Relaxed surfaces of TiBa12O20 (P-4)

Miller indices refer to the conventional cell with roughly a = 5.5 Å, c = 20.4 Å. A slab's termination, or an adsorbate's site, needn't be the most stable one. Unless it was free, the lattice is the bulk crystal's, which may come from another functional.

A (001) slab (12 Ba, 20 O and 1 Ti atoms), relaxed in r2SCAN with the first 18 atoms held:
33
Lattice="5.4658 0 0 0 5.4658 0 0 0 34.7408" pbc="T T F"
O 0 0 12.158
O 2.733 2.733 12.187
O 2.733 0 14.134
O 0 2.733 14.096
Ba 0 0 14.856
Ba 2.733 2.733 14.856
O 2.733 0 15.616
O 0 2.733 15.578
O 2.733 2.733 17.525
O 0 0 17.554
Ba 2.733 0 18.169
Ba 0 2.733 18.435
O 0 0 19.031
O 2.733 2.733 18.992
O 0 2.733 21.004
Ba 2.733 2.733 21.47
Ba 0 0 21.635
O 2.733 0 21.812
Ba 0 0 8.249
Ba 2.733 2.733 8.265
O 2.733 0 8.528
O 0 2.733 8.492
O 0 0 10.696
O 2.733 2.733 10.722
Ba 2.733 0 11.358
Ba 0 2.733 11.398
Ba 2.733 0 24.41
O 4.849 1.371 24.652
O 0.617 4.095 24.652
Ti 0 0 25.65
O 1.348 0.667 26.629
O 4.118 4.799 26.629
Ba 0 2.733 26.934

A (001) slab (12 Ba, 20 O and 1 Ti atoms), relaxed in r2SCAN with the first 15 atoms held:
33
Lattice="5.4658 0 0 0 5.4658 0 0 0 35.3956" pbc="T T F"
Ba 0 2.733 12.239
O 0 0 12.835
O 2.733 2.733 12.796
O 0 2.733 14.808
Ba 2.733 2.733 15.274
Ba 0 0 15.439
O 2.733 0 15.616
Ba 2.733 0 18.18
O 4.888 1.335 18.351
O 0.577 4.13 18.351
Ti 0 0 19.413
O 1.335 0.577 20.475
O 4.13 4.888 20.475
Ba 0 2.733 20.645
O 0 2.733 23.209
O 2.733 0 7.941
O 0 2.733 7.913
Ba 0 0 8.713
Ba 2.733 2.733 8.683
O 2.733 0 9.427
O 0 2.733 9.409
O 2.733 2.733 11.331
O 0 0 11.361
Ba 2.733 0 11.978
Ba 0 0 23.376
Ba 2.733 2.733 23.544
O 2.733 0 24.001
O 0 0 25.96
O 2.733 2.733 26.017
Ba 2.733 0 26.528
Ba 0 2.733 26.849
O 0 0 27.445
O 2.733 2.733 27.495

A (001) slab (24 Ba, 40 O and 2 Ti atoms), relaxed in r2SCAN with the first 36 atoms held:
66
Lattice="5.4658 0 0 0 5.4658 0 0 0 56.2458" pbc="T T F"
O 2.733 2.733 17.525
O 0 0 17.554
Ba 2.733 0 18.169
Ba 0 2.733 18.435
O 0 0 19.031
O 2.733 2.733 18.992
O 0 2.733 21.004
Ba 2.733 2.733 21.47
Ba 0 0 21.635
O 2.733 0 21.812
Ba 2.733 0 24.376
O 4.888 1.335 24.547
O 0.577 4.13 24.547
Ti 0 0 25.609
O 1.335 0.577 26.671
O 4.13 4.888 26.671
Ba 0 2.733 26.841
O 0 2.733 29.405
Ba 0 0 29.582
Ba 2.733 2.733 29.747
O 2.733 0 30.213
O 0 0 32.186
O 2.733 2.733 32.225
Ba 2.733 0 32.782
Ba 0 2.733 33.048
O 0 0 33.663
O 2.733 2.733 33.692
O 2.733 0 35.639
O 0 2.733 35.601
Ba 0 0 36.361
Ba 2.733 2.733 36.361
O 2.733 0 37.121
O 0 2.733 37.083
O 2.733 2.733 39.03
O 0 0 39.059
Ba 2.733 0 39.674
Ba 0 0 8.284
Ba 2.733 2.733 8.282
O 2.733 0 8.548
O 0 2.733 8.52
O 0 0 10.739
O 2.733 2.733 10.736
Ba 2.733 0 11.386
Ba 0 2.733 11.413
O 0 0 12.203
O 2.733 2.733 12.199
O 2.733 0 14.121
O 0 2.733 14.093
Ba 0 0 14.868
Ba 2.733 2.733 14.852
O 2.733 0 15.6
O 0 2.733 15.582
Ba 0 2.733 39.938
O 0 0 40.534
O 2.733 2.733 40.498
O 0 2.733 42.51
Ba 2.733 2.733 42.983
Ba 0 0 43.116
O 2.733 0 43.292
Ba 2.733 0 45.897
O 4.845 1.371 46.142
O 0.621 4.095 46.142
Ti 0 0 47.138
O 1.348 0.668 48.116
O 4.118 4.798 48.116
Ba 0 2.733 48.423
